Relaxed structures: SrCaZn2As3

One point defect at a time was put into SrCaZn2As3: Zn-on-Ca antisite; As vacancy (7-fold site); Ca-on-Sr antisite. The perfect cell has 28 atoms. Its lattice was held, and the atoms relaxed.

A neutral Zn-on-Ca antisite in SrCaZn2As3 (P-1), 28-atom cell, relaxed in r2SCAN:
28
Lattice="-7.9397 2.126 -0.0244 0 8.5039 0 -0.8113 2.126 -9.4399" pbc="T T T"
As -2.963 10.611 -9.075
As -2.947 6.385 -9.041
Zn -8.419 4.259 -8.059
Zn -8.369 8.493 -8.097
Ca -5.659 6.386 -7.887
Ca -5.651 10.618 -7.879
Zn -2.772 8.52 -7.765
Zn -2.755 4.226 -7.733
As -8.383 6.37 -6.688
As -8.397 10.635 -6.708
As -4.676 4.26 -5.863
As -4.682 8.49 -5.879
Sr -2.301 6.376 -5.369
Sr -2.312 2.125 -5.194
Sr -6.458 6.376 -4.209
Sr -6.485 10.628 -4.218
As -4.017 4.266 -3.414
As -4.09 8.508 -3.408
As -0.339 2.127 -2.721
As -0.489 6.372 -2.709
Zn -3.025 6.4 -2.415
Zn -5.981 4.263 -1.69
Zn -6.023 8.491 -1.622
Ca -3.031 2.143 -1.451
Zn -0.392 8.502 -1.362
Zn -0.347 4.252 -1.32
As -5.74 6.376 -0.375
As -5.811 2.125 -0.349

A neutral Zn-on-Ca antisite in SrCaZn2As3 (P-1), 28-atom cell, relaxed in PBEsol:
28
Lattice="-7.8405 2.1119 0.0016 0 8.4475 -0.0001 -0.7706 2.112 -9.3325" pbc="T T T"
As -2.898 6.373 -8.987
As -2.923 10.515 -9.004
Zn -8.241 8.446 -7.988
Zn -8.31 4.226 -7.948
Ca -5.565 6.336 -7.777
Ca -5.563 10.556 -7.769
Zn -2.752 4.212 -7.654
Zn -2.755 8.455 -7.644
As -8.279 6.336 -6.592
As -8.278 10.559 -6.592
As -4.638 4.232 -5.795
As -4.641 8.432 -5.81
Sr -2.272 6.332 -5.258
Sr -2.28 2.114 -5.156
Sr -6.352 6.335 -4.126
Sr -6.375 10.554 -4.13
As -3.92 4.239 -3.364
As -3.994 8.453 -3.356
As -0.325 2.11 -2.716
As -0.46 6.325 -2.687
Zn -2.988 6.361 -2.239
Zn -5.869 4.228 -1.667
Zn -5.926 8.44 -1.604
Ca -2.985 2.125 -1.44
Zn -0.289 4.211 -1.31
Zn -0.35 8.45 -1.346
As -5.604 6.332 -0.358
As -5.723 2.113 -0.315

A neutral As vacancy (7-fold site) in SrCaZn2As3 (P-1), 28-atom cell, relaxed in r2SCAN:
27
Lattice="-7.9397 2.126 -0.0244 0 8.5039 0 -0.8113 2.126 -9.4399" pbc="T T T"
As -2.896 6.368 -9.157
As -2.933 10.646 -9.071
Zn -8.308 8.52 -8.166
Zn -8.412 4.276 -8.03
Ca -5.662 6.354 -7.892
Ca -5.668 10.669 -7.908
Zn -2.833 8.474 -7.765
Zn -2.786 4.291 -7.722
As -8.425 6.429 -6.727
As -8.426 10.615 -6.749
As -4.739 8.507 -6.124
As -4.716 4.267 -5.935
Sr -2.377 2.098 -5.223
Sr -2.368 6.414 -5.205
Sr -6.444 6.418 -4.282
Sr -6.426 10.571 -4.299
As -4.081 4.253 -3.466
As -4.148 8.446 -3.362
As -0.343 2.158 -2.763
As -0.339 6.358 -2.711
Zn -6.029 4.201 -1.809
Zn -5.999 8.472 -1.685
Ca -3.101 2.085 -1.529
Ca -3.04 6.389 -1.546
Zn -0.355 8.521 -1.407
Zn -7.965 6.368 -1.273
As -5.846 2.159 -0.353

A neutral As vacancy (7-fold site) in SrCaZn2As3 (P-1), 28-atom cell, relaxed in PBEsol:
27
Lattice="-7.8405 2.1119 0.0016 0 8.4475 -0.0001 -0.7706 2.112 -9.3325" pbc="T T T"
As -2.821 6.34 -9.052
As -2.899 10.563 -8.973
Zn -8.166 8.459 -8.036
Zn -8.273 4.226 -7.929
Ca -5.56 6.308 -7.806
Ca -5.575 10.594 -7.791
Zn -2.762 4.259 -7.64
Zn -2.768 8.419 -7.649
As -8.289 6.366 -6.632
As -8.286 10.542 -6.614
As -4.668 8.439 -5.962
As -4.663 4.233 -5.887
Sr -2.323 2.108 -5.18
Sr -2.313 6.345 -5.168
Sr -6.36 6.349 -4.202
Sr -6.325 10.54 -4.164
As -4.022 4.245 -3.408
As -4.051 8.411 -3.391
As -0.349 2.146 -2.727
As -0.341 6.304 -2.704
Zn -5.928 4.268 -1.694
Zn -5.902 8.365 -1.649
Ca -3.068 2.098 -1.515
Ca -3.026 6.34 -1.529
Zn -0.347 8.453 -1.394
Zn -7.83 6.332 -1.231
As -5.763 2.121 -0.361

A neutral Ca-on-Sr antisite in SrCaZn2As3 (P-1), 28-atom cell, relaxed in r2SCAN:
28
Lattice="-7.9397 2.126 -0.0244 0 8.5039 0 -0.8113 2.126 -9.4399" pbc="T T T"
As -2.959 6.379 -9.114
As -2.944 10.627 -9.078
Zn -8.422 4.252 -8.051
Zn -8.422 8.506 -8.062
Ca -5.69 6.382 -7.912
Ca -5.682 10.626 -7.908
Zn -2.799 4.278 -7.706
Zn -2.792 8.476 -7.705
As -8.447 6.409 -6.682
As -8.438 10.601 -6.677
As -4.705 4.273 -5.951
As -4.696 8.48 -5.95
Sr -2.315 2.126 -5.207
Ca -2.326 6.378 -5.178
Sr -6.427 6.379 -4.261
Sr -6.411 10.628 -4.258
As -3.992 4.277 -3.532
As -4.002 8.482 -3.529
As -0.311 2.121 -2.757
As -0.344 6.381 -2.794
Zn -5.962 8.499 -1.758
Zn -5.94 4.258 -1.749
Ca -3.065 2.12 -1.552
Ca -3.068 6.383 -1.56
Zn -0.361 4.259 -1.417
Zn -0.362 8.495 -1.405
As -5.815 2.121 -0.372
As -5.817 6.384 -0.375

A neutral Ca-on-Sr antisite in SrCaZn2As3 (P-1), 28-atom cell, relaxed in PBEsol:
28
Lattice="-7.8405 2.1119 0.0016 0 8.4475 -0.0001 -0.7706 2.112 -9.3325" pbc="T T T"
As -2.906 6.336 -9.009
As -2.891 10.556 -8.971
Zn -8.295 4.224 -7.93
Zn -8.301 8.451 -7.947
Ca -5.599 6.34 -7.805
Ca -5.591 10.556 -7.8
Zn -2.772 4.249 -7.606
Zn -2.766 8.421 -7.605
As -8.319 6.367 -6.564
As -8.31 10.532 -6.559
As -4.665 4.244 -5.871
As -4.658 8.425 -5.871
Sr -2.279 2.112 -5.166
Ca -2.291 6.336 -5.141
Sr -6.323 6.336 -4.167
Sr -6.307 10.558 -4.164
As -3.892 4.248 -3.476
As -3.903 8.426 -3.475
As -0.332 6.339 -2.779
As -0.299 2.106 -2.74
Zn -5.823 4.229 -1.719
Zn -5.846 8.444 -1.728
Ca -3.017 2.105 -1.527
Ca -3.021 6.342 -1.531
Zn -0.344 4.231 -1.402
Zn -0.344 8.437 -1.387
As -5.729 2.108 -0.345
As -5.732 6.342 -0.348
